Relaxed surfaces of Rb2Rh4SiAs3 (P4mm)

Miller indices refer to the conventional cell with roughly a = 4.0 Å, c = 14.1 Å. A slab's termination, or an adsorbate's site, needn't be the most stable one. Unless it was free, the lattice is the bulk crystal's, which may come from another functional.

A (001) slab with C added as an adsorbate (6 As, 1 C, 4 Rb, 8 Rh and 2 Si atoms), relaxed in RPBE with the first 17 atoms held:
21
Lattice="5.7779 0 0 0 5.7779 0 0 0 30.5174" pbc="T T F"
Rb 0 2.889 6.945
Si 0 0 8.997
Si 2.889 2.889 8.997
Rh 1.444 1.444 10.216
Rh 4.333 1.444 10.216
Rh 1.444 4.333 10.216
Rh 4.333 4.333 10.216
As 2.889 0 11.581
As 0 2.889 11.581
Rb 0 0 13.785
Rb 2.889 2.889 13.785
As 2.889 0 16.167
As 0 2.889 16.167
Rh 1.444 1.444 17.54
Rh 4.333 1.444 17.54
Rh 1.444 4.333 17.54
Rh 4.333 4.333 17.54
C 2.709 2.889 18.291
As 5.777 0 18.94
As 3.998 2.889 19.724
Rb 2.731 0 20.901

A (001) slab with C added as an adsorbate (6 As, 1 C, 4 Rb, 8 Rh and 2 Si atoms), relaxed in RPBE with the first 17 atoms held:
21
Lattice="5.7779 0 0 0 5.7779 0 0 0 30.5174" pbc="T T F"
Rb 2.889 0 7.16
As 0 0 9.1
As 2.889 2.889 9.1
Rh 1.444 1.444 10.478
Rh 4.333 1.444 10.478
Rh 1.444 4.333 10.478
Rh 4.333 4.333 10.478
As 2.889 0 11.851
As 0 2.889 11.851
Rb 0 0 14.232
Rb 2.889 2.889 14.232
As 2.889 0 16.436
As 0 2.889 16.436
Rh 1.444 1.444 17.802
Rh 4.333 1.444 17.802
Rh 1.444 4.333 17.802
Rh 4.333 4.333 17.802
C 5.563 0 18.586
Si 2.854 2.889 19.091
Si 1.162 0 19.835
Rb 5.621 2.889 21.173

A (001) slab (6 As, 4 Rb, 8 Rh and 2 Si atoms), relaxed in RPBE with the first 17 atoms held:
20
Lattice="5.7779 0 0 0 5.7779 0 0 0 30.5174" pbc="T T F"
Rb 0 2.889 6.945
Si 0 0 8.997
Si 2.889 2.889 8.997
Rh 1.444 1.444 10.216
Rh 4.333 1.444 10.216
Rh 1.444 4.333 10.216
Rh 4.333 4.333 10.216
As 2.889 0 11.581
As 0 2.889 11.581
Rb 0 0 13.785
Rb 2.889 2.889 13.785
As 2.889 0 16.167
As 0 2.889 16.167
Rh 1.444 1.444 17.54
Rh 4.333 1.444 17.54
Rh 1.444 4.333 17.54
Rh 4.333 4.333 17.54
As 0.001 0 18.913
As 2.887 2.889 18.912
Rb 2.888 0 20.865

A (001) slab with CH3 added as an adsorbate (6 As, 1 C, 3 H, 4 Rb, 8 Rh and 2 Si atoms), relaxed in RPBE with the first 17 atoms held:
24
Lattice="5.7779 0 0 0 5.7779 0 0 0 30.5174" pbc="T T F"
Rb 2.889 0 7.16
As 0 0 9.1
As 2.889 2.889 9.1
Rh 1.444 1.444 10.478
Rh 4.333 1.444 10.478
Rh 1.444 4.333 10.478
Rh 4.333 4.333 10.478
As 2.889 0 11.851
As 0 2.889 11.851
Rb 0 0 14.232
Rb 2.889 2.889 14.232
As 2.889 0 16.436
As 0 2.889 16.436
Rh 1.444 1.444 17.802
Rh 4.333 1.444 17.802
Rh 1.444 4.333 17.802
Rh 4.333 4.333 17.802
Si 2.889 2.911 18.98
Si 0 5.738 19.033
C 2.889 3.41 20.901
H 2.029 4.073 21.082
H 3.748 4.073 21.082
Rb 0 2.395 21.168
H 2.889 2.582 21.636

A (001) slab with CH3 added as an adsorbate (6 As, 1 C, 3 H, 4 Rb, 8 Rh and 2 Si atoms), relaxed in RPBE with the first 17 atoms held:
24
Lattice="5.7779 0 0 0 5.7779 0 0 0 30.5174" pbc="T T F"
Rb 2.889 0 7.16
As 0 0 9.1
As 2.889 2.889 9.1
Rh 1.444 1.444 10.478
Rh 4.333 1.444 10.478
Rh 1.444 4.333 10.478
Rh 4.333 4.333 10.478
As 2.889 0 11.851
As 0 2.889 11.851
Rb 0 0 14.232
Rb 2.889 2.889 14.232
As 2.889 0 16.436
As 0 2.889 16.436
Rh 1.444 1.444 17.802
Rh 4.333 1.444 17.802
Rh 1.444 4.333 17.802
Rh 4.333 4.333 17.802
Si 5.739 0 19.009
Si 2.938 2.889 19.008
H 3.91 0 20.66
C 4.988 0 20.869
Rb 0.731 2.889 21.227
H 5.168 0.865 21.52
H 5.168 4.913 21.52
